Relaxed structures from a DFT study of As on Ga's site at the coherent twin boundary on (111) in GaAs (F-43m); a rotation twin

They can include metastable forms, forms that only their symmetry keeps from distorting, and reference structures, such as a clean host or a free molecule. Many lattices were held, and may come from another functional. Learned potentials proposed many of the starting structures, and made any amorphous part.

A periodic cell with the fault and a point defect at one site (121 As and 119 Ga atoms), relaxed in r2SCAN:
240
Lattice="12.0318 -6.9465 0 0 13.8931 0 0 0 32.7749" pbc="T T T"
As 10.027 -3.477 2.437
As 4.01 -0.003 2.437
As 8.022 -0.003 2.428
As 2.005 3.47 2.437
As 6.016 3.47 2.436
As 10.027 3.471 2.436
As 0 6.943 2.436
As 4.011 6.944 2.428
As 8.022 6.944 2.436
As 2.005 10.417 2.436
As 6.016 10.417 2.436
As 0 13.89 2.437
Ga 6.019 -1.159 3.248
Ga 10.025 -1.159 3.248
Ga 8.022 2.31 3.248
Ga 2.008 5.788 3.248
Ga 6.014 5.788 3.248
Ga 4.011 9.257 3.248
Ga 0 2.313 3.254
Ga 4.012 2.314 3.253
Ga 10.027 5.786 3.255
Ga 0.001 9.259 3.252
Ga 8.021 9.26 3.253
Ga 2.006 12.733 3.255
As 6.021 -1.159 5.7
As 10.023 -1.157 5.7
As 0.001 2.316 5.708
As 4.012 2.313 5.707
As 8.02 2.307 5.7
As 2.01 5.79 5.7
As 6.011 5.788 5.7
As 10.024 5.784 5.708
As 0.001 9.258 5.706
As 4.013 9.254 5.7
As 8.022 9.26 5.707
As 2.008 12.731 5.709
Ga 8.023 -2.318 6.53
Ga 2.007 1.156 6.529
Ga 6.016 1.154 6.53
Ga 10.027 1.156 6.529
Ga 0.001 4.64 6.515
Ga 4.01 4.629 6.53
Ga 8.012 4.622 6.515
Ga 2.007 8.103 6.529
Ga 6.018 8.101 6.53
Ga 10.027 8.102 6.529
Ga 0.001 11.574 6.529
Ga 4.022 11.569 6.515
As 8.023 -2.317 9
As 2.008 1.157 8.999
As 6.016 1.153 9
As 10.025 1.157 9
As 0 4.646 8.979
As 4.009 4.629 9
As 8.007 4.62 8.978
As 2.008 8.103 9
As 6.017 8.099 9
As 10.024 8.103 8.999
As 0 11.572 8.999
As 4.025 11.566 8.979
Ga 6.017 -1.162 9.821
Ga 10.027 -1.158 9.821
Ga 0 2.332 9.787
Ga 4.013 2.314 9.821
Ga 8.019 2.312 9.821
Ga 2.005 5.788 9.821
Ga 6.015 5.784 9.821
Ga 10.01 5.777 9.786
Ga 0 9.256 9.821
Ga 4.013 9.259 9.821
Ga 8.019 9.261 9.821
Ga 2.021 12.723 9.787
As 2.119 -1.225 12.225
As 0 2.444 12.225
As 9.911 5.72 12.224
As 6.032 -1.166 12.277
As 10.023 -1.144 12.276
As 4.011 2.314 12.277
As 8.009 2.302 12.277
As 2.008 5.802 12.277
As 6 5.782 12.277
As 4.022 9.249 12.277
As 0 9.26 12.277
As 8.021 9.26 12.276
Ga 10.008 -3.45 13.1
Ga 4.043 0.002 13.1
Ga 8.022 -0.003 13.097
Ga 10.013 3.443 13.1
Ga 2.024 3.496 13.1
Ga 6.016 3.471 13.099
Ga 0 6.945 13.098
Ga 4.01 6.944 13.097
Ga 7.989 6.947 13.099
As 12.03 6.945 13.101
Ga 2.018 10.39 13.1
Ga 6.015 10.417 13.098
As 10.026 -3.473 15.557
As 4.01 -0.002 15.556
As 8.021 -0.001 15.556
As 2.004 3.473 15.557
As 6.014 3.471 15.555
As 10.025 3.473 15.556
As -0.001 6.947 15.555
As 4.01 6.945 15.556
As 8.02 6.944 15.556
As 2.006 10.419 15.556
As 6.017 10.418 15.555
As -0.001 0 15.71
Ga 8.02 -2.316 16.377
Ga 2.025 1.169 16.407
Ga 6.016 1.156 16.376
Ga 10.025 1.156 16.377
Ga -0.001 4.633 16.376
Ga 4.01 4.631 16.377
Ga 8.018 4.628 16.376
Ga 2.005 8.102 16.376
Ga 6.014 8.102 16.376
Ga 10.004 8.115 16.407
Ga -0.001 11.553 16.407
Ga 4.012 11.575 16.376
As 4.01 -2.316 18.832
As 8.019 -2.316 18.833
As 6.016 1.158 18.833
As 10.027 1.156 18.833
As -0.001 4.63 18.832
As 4.011 4.63 18.833
As 8.021 4.63 18.832
As 2.004 8.102 18.833
As 6.014 8.105 18.833
As 2.017 1.165 18.855
As 10.012 8.111 18.856
As -0.001 11.562 18.856
Ga 6.015 -1.158 19.65
Ga 10.024 -1.159 19.65
Ga 8.021 2.314 19.65
Ga 2.005 5.787 19.65
Ga 6.015 5.789 19.65
Ga 4.008 9.26 19.65
Ga 12.03 -4.631 19.653
Ga 4.02 2.32 19.667
Ga 10.024 5.787 19.653
Ga -0.001 9.25 19.667
Ga 8.01 9.267 19.667
Ga 2.005 12.734 19.653
As 8.014 -4.628 22.116
As 2.006 -1.159 22.107
As 6.015 -1.158 22.104
As 10.026 -1.159 22.104
As -0.001 2.316 22.106
As 4.016 2.318 22.116
As 8.021 2.315 22.104
As 2.005 5.787 22.104
As 6.016 5.788 22.104
As 10.025 5.787 22.107
As 0 9.255 22.116
As 4.01 9.261 22.104
Ga 6.01 -3.471 22.934
Ga 10.025 -3.474 22.929
Ga 4.011 -0.001 22.93
Ga 8.02 -0.001 22.928
Ga 2.005 3.473 22.929
Ga 6.02 3.475 22.935
Ga 10.025 3.471 22.93
Ga -0.001 6.941 22.934
Ga 4.01 6.946 22.928
Ga 8.019 6.946 22.929
Ga 2.005 10.418 22.929
Ga -0.001 13.892 22.927
As 10.026 -3.476 25.397
As 4.011 -0.003 25.397
As 8.021 -0.003 25.396
As 2.005 3.471 25.397
As 6.018 3.472 25.401
As 10.026 3.47 25.397
As 0 6.941 25.401
As 4.01 6.944 25.396
As 8.021 6.944 25.397
As 2.006 10.417 25.397
As 6.013 10.419 25.401
As 0 13.891 25.395
Ga 6.016 -1.159 26.218
Ga 10.026 -1.161 26.218
Ga 0 2.313 26.216
Ga 4.012 2.313 26.215
Ga 8.022 2.312 26.218
Ga 2.006 5.786 26.218
Ga 6.016 5.788 26.218
Ga 10.027 5.786 26.216
Ga 0 9.259 26.214
Ga 4.01 9.259 26.218
Ga 8.021 9.26 26.215
Ga 2.005 12.733 26.216
As 6.016 -1.16 28.67
As 10.026 -1.161 28.67
As 0 2.312 28.668
As 4.01 2.312 28.668
As 8.021 2.312 28.67
As 2.006 5.785 28.67
As 6.016 5.786 28.67
As 10.026 5.786 28.668
As 0 9.259 28.667
As 4.01 9.259 28.67
As 8.021 9.259 28.667
As 2.005 12.732 28.669
Ga 8.021 -2.319 29.485
Ga 2.005 1.155 29.485
Ga 6.015 1.156 29.485
Ga 10.028 1.155 29.485
Ga 0 4.628 29.485
Ga 4.011 4.627 29.485
Ga 8.021 4.628 29.485
Ga 2.004 8.102 29.485
Ga 6.017 8.102 29.485
Ga 10.027 8.101 29.485
Ga 0 11.575 29.485
Ga 4.01 11.575 29.485
As 8.021 -2.319 31.939
As 2.005 1.155 31.94
As 6.015 1.156 31.939
As 10.027 1.156 31.938
As 0 4.628 31.94
As 4.01 4.627 31.939
As 8.021 4.628 31.94
As 2.004 8.102 31.939
As 6.017 8.103 31.939
As 10.027 8.101 31.939
As 0 11.575 31.94
As 4.01 11.575 31.94
Ga 10.027 -3.476 32.757
Ga 4.01 -0.002 32.757
Ga 8.021 -0.002 32.75
Ga 2.005 3.471 32.757
Ga 6.016 3.471 32.757
Ga 10.027 3.471 32.757
Ga 0 6.944 32.756
Ga 4.011 6.944 32.75
Ga 8.022 6.944 32.757
Ga 2.005 10.418 32.757
Ga 6.016 10.418 32.757
Ga 0 13.891 32.757

A periodic cell with the fault and a point defect at one site (121 As and 119 Ga atoms), relaxed in r2SCAN:
240
Lattice="12.0318 -6.9465 0 0 13.8931 0 0 0 32.7749" pbc="T T T"
As 6.018 -3.473 2.442
As 10.028 -3.474 2.443
As 4.014 0.001 2.443
As 8.024 0 2.443
As 2.01 3.472 2.443
As 6.02 3.473 2.442
As 10.031 3.472 2.443
As 0.003 6.944 2.442
As 4.013 6.946 2.443
As 8.024 6.947 2.443
As 2.008 10.418 2.443
As 0.003 0 2.594
Ga 8.022 -4.63 3.263
Ga 2.029 -1.17 3.292
Ga 6.021 -1.158 3.264
Ga 10.029 -1.157 3.263
Ga 0.004 2.34 3.292
Ga 4.017 2.317 3.263
Ga 8.024 2.314 3.263
Ga 2.009 5.789 3.264
Ga 6.018 5.789 3.263
Ga 10.009 5.776 3.292
Ga 0.003 9.259 3.263
Ga 4.015 9.261 3.263
As 8.023 -4.632 5.717
As 2.021 -1.166 5.739
As 6.019 -1.161 5.718
As 10.03 -1.157 5.718
As 0.002 2.329 5.739
As 4.013 2.314 5.717
As 8.022 2.315 5.718
As 2.007 5.789 5.718
As 6.018 5.786 5.718
As 10.016 5.781 5.739
As 0.003 9.261 5.717
As 4.015 9.261 5.718
Ga 10.029 -5.789 6.543
Ga 8.026 -2.315 6.541
Ga 2.009 1.157 6.543
Ga 6.019 1.155 6.541
Ga 10.028 1.158 6.541
Ga 4.012 4.631 6.541
Ga 2.01 8.104 6.541
Ga 6.018 8.102 6.541
Ga 0.003 11.577 6.543
Ga 4.023 -2.322 6.558
Ga 0.003 4.642 6.558
Ga 8.015 4.625 6.558
As 10.027 -5.79 9.011
As 4.017 -2.32 9.022
As 8.024 -2.317 9.01
As 2.007 1.157 9.011
As 6.016 1.155 9.01
As 10.026 1.158 9.01
As 0.001 4.636 9.022
As 4.01 4.63 9.01
As 8.017 4.626 9.022
As 2.007 8.104 9.01
As 6.018 8.102 9.01
As 0.001 11.576 9.011
Ga 8.022 -4.633 9.83
Ga 2.007 -1.16 9.83
Ga 6.021 -1.159 9.834
Ga 10.025 -1.156 9.834
Ga 0.001 2.315 9.83
Ga 4.011 2.314 9.83
Ga 8.02 2.311 9.834
Ga 2.008 5.791 9.834
Ga 6.013 5.787 9.834
Ga 10.026 5.787 9.83
Ga 0.001 9.26 9.83
Ga 4.013 9.257 9.834
As 6.018 -1.159 12.286
As 10.025 -1.158 12.286
As 0 2.314 12.283
As 4.011 2.314 12.282
As 8.021 2.312 12.286
As 2.007 5.788 12.286
As 6.015 5.788 12.286
As 10.027 5.787 12.282
As 0 9.26 12.282
As 4.011 9.259 12.286
As 8.021 9.261 12.283
As 2.005 12.734 12.282
Ga 10.026 -3.475 13.099
Ga 4.011 -0.002 13.098
Ga 8.021 -0.002 13.104
Ga 2.005 3.471 13.099
Ga 6.016 3.472 13.1
Ga 10.027 3.472 13.099
Ga 0 6.945 13.1
Ga 4.011 6.945 13.104
Ga 8.021 6.945 13.099
Ga 2.005 10.418 13.098
Ga 6.016 10.418 13.1
Ga 0 13.891 13.099
As 10.026 -3.475 15.553
As 4.01 -0.001 15.553
As 8.021 -0.002 15.558
As 2.005 3.471 15.553
As 6.016 3.472 15.554
As 10.027 3.472 15.553
As 0 6.944 15.554
As 4.011 6.945 15.557
As 8.021 6.945 15.554
As 2.005 10.418 15.553
As 6.015 10.418 15.554
As 0 13.892 15.554
Ga 8.02 -2.318 16.371
Ga 2.005 1.156 16.37
Ga 6.015 1.157 16.371
Ga 10.027 1.156 16.371
Ga 0 4.629 16.37
Ga 4.01 4.628 16.37
Ga 8.021 4.63 16.371
Ga 2.004 8.103 16.371
Ga 6.016 8.103 16.371
Ga 10.026 8.103 16.371
Ga 0 11.576 16.371
Ga 4.01 11.576 16.37
As 10.027 -5.79 18.825
As 4.01 -2.316 18.825
As 8.021 -2.318 18.825
As 2.006 1.157 18.825
As 6.016 1.157 18.824
As 10.028 1.156 18.824
As 0.001 4.629 18.825
As 4.012 4.629 18.824
As 8.022 4.63 18.825
As 2.005 8.103 18.824
As 6.017 8.104 18.825
As 0 11.576 18.825
Ga 2.005 -1.159 19.642
Ga 6.016 -1.159 19.639
Ga 10.026 -1.16 19.639
Ga 0 2.313 19.642
Ga 4.011 2.314 19.643
Ga 8.023 2.313 19.639
Ga 2.007 5.787 19.639
Ga 6.016 5.788 19.64
Ga 10.027 5.788 19.642
Ga 0 9.261 19.643
Ga 4.01 9.26 19.639
Ga 8.022 9.26 19.643
As 8.022 -4.631 22.096
As 2.006 -1.158 22.095
As 6.017 -1.157 22.092
As 10.026 -1.159 22.092
As 0.002 2.314 22.095
As 4.013 2.315 22.096
As 8.025 2.313 22.092
As 2.009 5.787 22.092
As 6.017 5.79 22.092
As 10.028 5.788 22.095
As 0.002 9.26 22.096
As 4.01 9.26 22.092
Ga 6.013 -3.472 22.911
Ga 10.028 -3.474 22.917
Ga 0.001 -0.001 22.92
Ga 4.012 -0.002 22.917
Ga 8.022 -0.001 22.918
Ga 2.006 3.472 22.917
Ga 6.021 3.474 22.911
Ga 10.027 3.472 22.917
Ga 0.001 6.941 22.911
Ga 4.012 6.945 22.918
Ga 8.022 6.945 22.917
Ga 2.007 10.419 22.917
As 6.01 -3.469 25.377
As 10.028 -3.473 25.384
As 0.003 0 25.389
As 4.013 0.001 25.385
As 8.024 0 25.387
As 2.01 3.473 25.385
As 6.027 3.478 25.377
As 10.03 3.472 25.385
As 0.003 6.937 25.377
As 4.013 6.946 25.387
As 8.023 6.948 25.385
As 2.007 10.419 25.385
Ga 8.014 -4.625 26.192
Ga 2.009 -1.158 26.205
Ga 6.018 -1.156 26.206
Ga 10.029 -1.159 26.206
Ga 0.003 2.317 26.205
Ga 4.024 2.322 26.192
Ga 8.026 2.316 26.206
Ga 2.009 5.787 26.206
Ga 6.02 5.79 26.206
Ga 10.028 5.788 26.205
Ga 0.003 9.25 26.192
Ga 4.012 9.263 26.206
As 8.01 -4.623 28.641
As 4.028 2.323 28.641
As 0.003 9.245 28.641
As 2.011 -1.16 28.66
As 6.018 -1.156 28.661
As 10.029 -1.16 28.661
As 0.004 2.318 28.66
As 8.026 2.315 28.661
As 2.01 5.787 28.661
As 6.02 5.79 28.661
As 10.028 5.787 28.66
As 4.012 9.261 28.661
Ga 10.014 -5.779 29.445
Ga 2.025 1.167 29.445
Ga 0.004 11.558 29.446
Ga 4.017 -2.317 29.481
Ga 8.023 -2.315 29.48
Ga 6.021 1.159 29.48
Ga 10.031 1.155 29.481
Ga 0.004 4.634 29.48
Ga 4.016 4.631 29.48
Ga 8.023 4.629 29.48
Ga 2.009 8.102 29.48
Ga 6.018 8.105 29.48
As 9.916 -5.723 31.886
As 4.014 -2.316 31.938
As 8.012 -2.305 31.937
As 10.027 1.141 31.938
As 2.123 1.223 31.886
As 6.035 1.162 31.938
As 0.004 4.63 31.938
As 4.027 4.641 31.937
As 8.025 4.631 31.938
As 2.013 8.088 31.938
As 6.004 8.109 31.938
As 0.004 11.445 31.886
Ga 6.019 -3.473 32.76
Ga 10.017 -3.444 32.762
As 0.003 0 32.761
Ga 4.046 -0.003 32.762
Ga 8.024 -0.001 32.76
Ga 10.012 3.447 32.761
Ga 2.023 3.502 32.761
Ga 6.02 3.473 32.76
Ga 0.004 6.946 32.761
Ga 4.014 6.946 32.76
Ga 7.993 6.943 32.762
Ga 2.027 10.393 32.762
